Relaxed point defects in Ta3Ge2 (P4/mbm)

Each is one defect in a periodic cell, named by the atoms that it adds and removes. Nearby atoms may have rearranged, and its site needn't be the most stable one. Unless it was free, the lattice is the bulk crystal's, which may come from another functional.

One Ta vacancy (Ge24Ta35), relaxed in PBEsol:
59
Lattice="6.8013 6.8013 0 -6.8013 6.8013 0 0 0 10.539" pbc="T T T"
Ge 0.926 2.565 0.103
Ge -0.836 4.326 0.103
Ge 2.362 5.763 0.231
Ta -1.219 2.182 1.756
Ta -2.271 5.704 1.756
Ta 4.569 5.683 1.756
Ta -4.498 7.931 1.756
Ta 2.283 7.97 1.756
Ta -1.126 9.076 1.756
Ta 1.137 11.339 1.756
Ge 2.362 5.763 3.282
Ge 0.926 2.565 3.41
Ge -0.836 4.326 3.41
Ta 0 0.026 3.535
Ta -3.374 3.4 3.535
Ge -4.314 5.888 3.518
Ge -2.489 7.713 3.533
Ge 0.921 9.304 3.52
Ge -0.898 11.123 3.52
Ta -0.009 6.823 3.55
Ge 4.257 7.658 3.555
Ta -3.379 10.193 3.55
Ta -1.125 2.275 5.244
Ta 1.148 4.549 5.239
Ta -2.268 5.635 5.26
Ta 4.499 5.649 5.268
Ta -4.567 7.934 5.26
Ta 2.248 7.9 5.268
Ta -1.127 9.075 5.275
Ta 1.132 11.334 5.279
Ta -0.005 0.005 7.026
Ge 0.902 2.501 7.026
Ta -3.396 3.396 7.026
Ta 3.395 3.395 7.026
Ge -0.9 4.303 7.026
Ge -4.307 5.895 7.026
Ge 2.484 5.885 7.026
Ta -0.006 6.796 7.026
Ge -2.501 7.701 7.026
Ge 4.318 7.719 7.026
Ge 0.92 9.29 7.026
Ge -0.912 11.122 7.026
Ta -1.125 2.275 8.808
Ta 1.148 4.549 8.813
Ta -2.268 5.635 8.791
Ta 4.499 5.649 8.784
Ta -4.567 7.934 8.791
Ta 2.248 7.9 8.784
Ta -1.127 9.075 8.777
Ta 1.132 11.334 8.773
Ta 0 0.026 10.517
Ta -3.374 3.4 10.517
Ge -4.314 5.888 10.533
Ta -0.009 6.823 10.502
Ge -2.489 7.713 10.519
Ge 4.257 7.658 10.497
Ge 0.921 9.304 10.532
Ta -3.379 10.193 10.502
Ge -0.898 11.123 10.532

One Ge vacancy (Ge23Ta36), relaxed in PBEsol:
59
Lattice="6.8013 6.8013 0 -6.8013 6.8013 0 0 0 10.539" pbc="T T T"
Ge 0.915 2.496 0
Ta 3.381 3.463 0
Ge -0.904 4.316 0
Ge -4.309 5.893 0
Ta 0.063 6.782 0
Ta 6.78 6.813 0
Ge 4.152 7.552 0
Ge -2.473 7.729 0
Ge 0.916 9.292 0
Ta 3.412 10.181 0
Ge -0.91 11.118 0
Ta -1.174 2.227 1.71
Ta 1.194 4.595 1.67
Ta 4.506 5.624 1.743
Ta -2.272 5.686 1.748
Ta -4.516 7.93 1.748
Ta 2.224 7.906 1.743
Ta 1.139 11.341 1.749
Ta -1.128 9.074 1.758
Ta -0.004 0.015 3.499
Ge 0.91 2.518 3.475
Ta -3.386 3.396 3.499
Ta 3.406 3.408 3.505
Ge -0.883 4.31 3.475
Ge -4.308 5.894 3.515
Ge 2.492 5.893 3.48
Ta 0.007 6.806 3.505
Ge -2.487 7.715 3.52
Ge 4.305 7.706 3.51
Ge 0.924 9.299 3.51
Ge -0.903 11.126 3.51
Ta -1.125 2.276 5.269
Ta 1.148 4.548 5.269
Ta -2.251 5.656 5.269
Ta 4.519 5.663 5.269
Ta 2.262 7.92 5.269
Ta -4.546 7.951 5.269
Ta -1.122 9.08 5.269
Ta 1.134 11.336 5.269
Ta -0.004 0.015 7.04
Ta -3.386 3.396 7.04
Ta 3.406 3.408 7.034
Ge -4.308 5.894 7.024
Ta 0.007 6.806 7.034
Ge -2.487 7.715 7.019
Ge 4.305 7.706 7.029
Ge 0.924 9.299 7.029
Ge -0.903 11.126 7.029
Ge 0.91 2.518 7.064
Ge -0.883 4.31 7.064
Ge 2.492 5.893 7.059
Ta -1.174 2.227 8.829
Ta 4.506 5.624 8.796
Ta -2.272 5.686 8.791
Ta -4.516 7.93 8.791
Ta 2.224 7.906 8.796
Ta -1.128 9.074 8.781
Ta 1.139 11.341 8.79
Ta 1.194 4.595 8.869
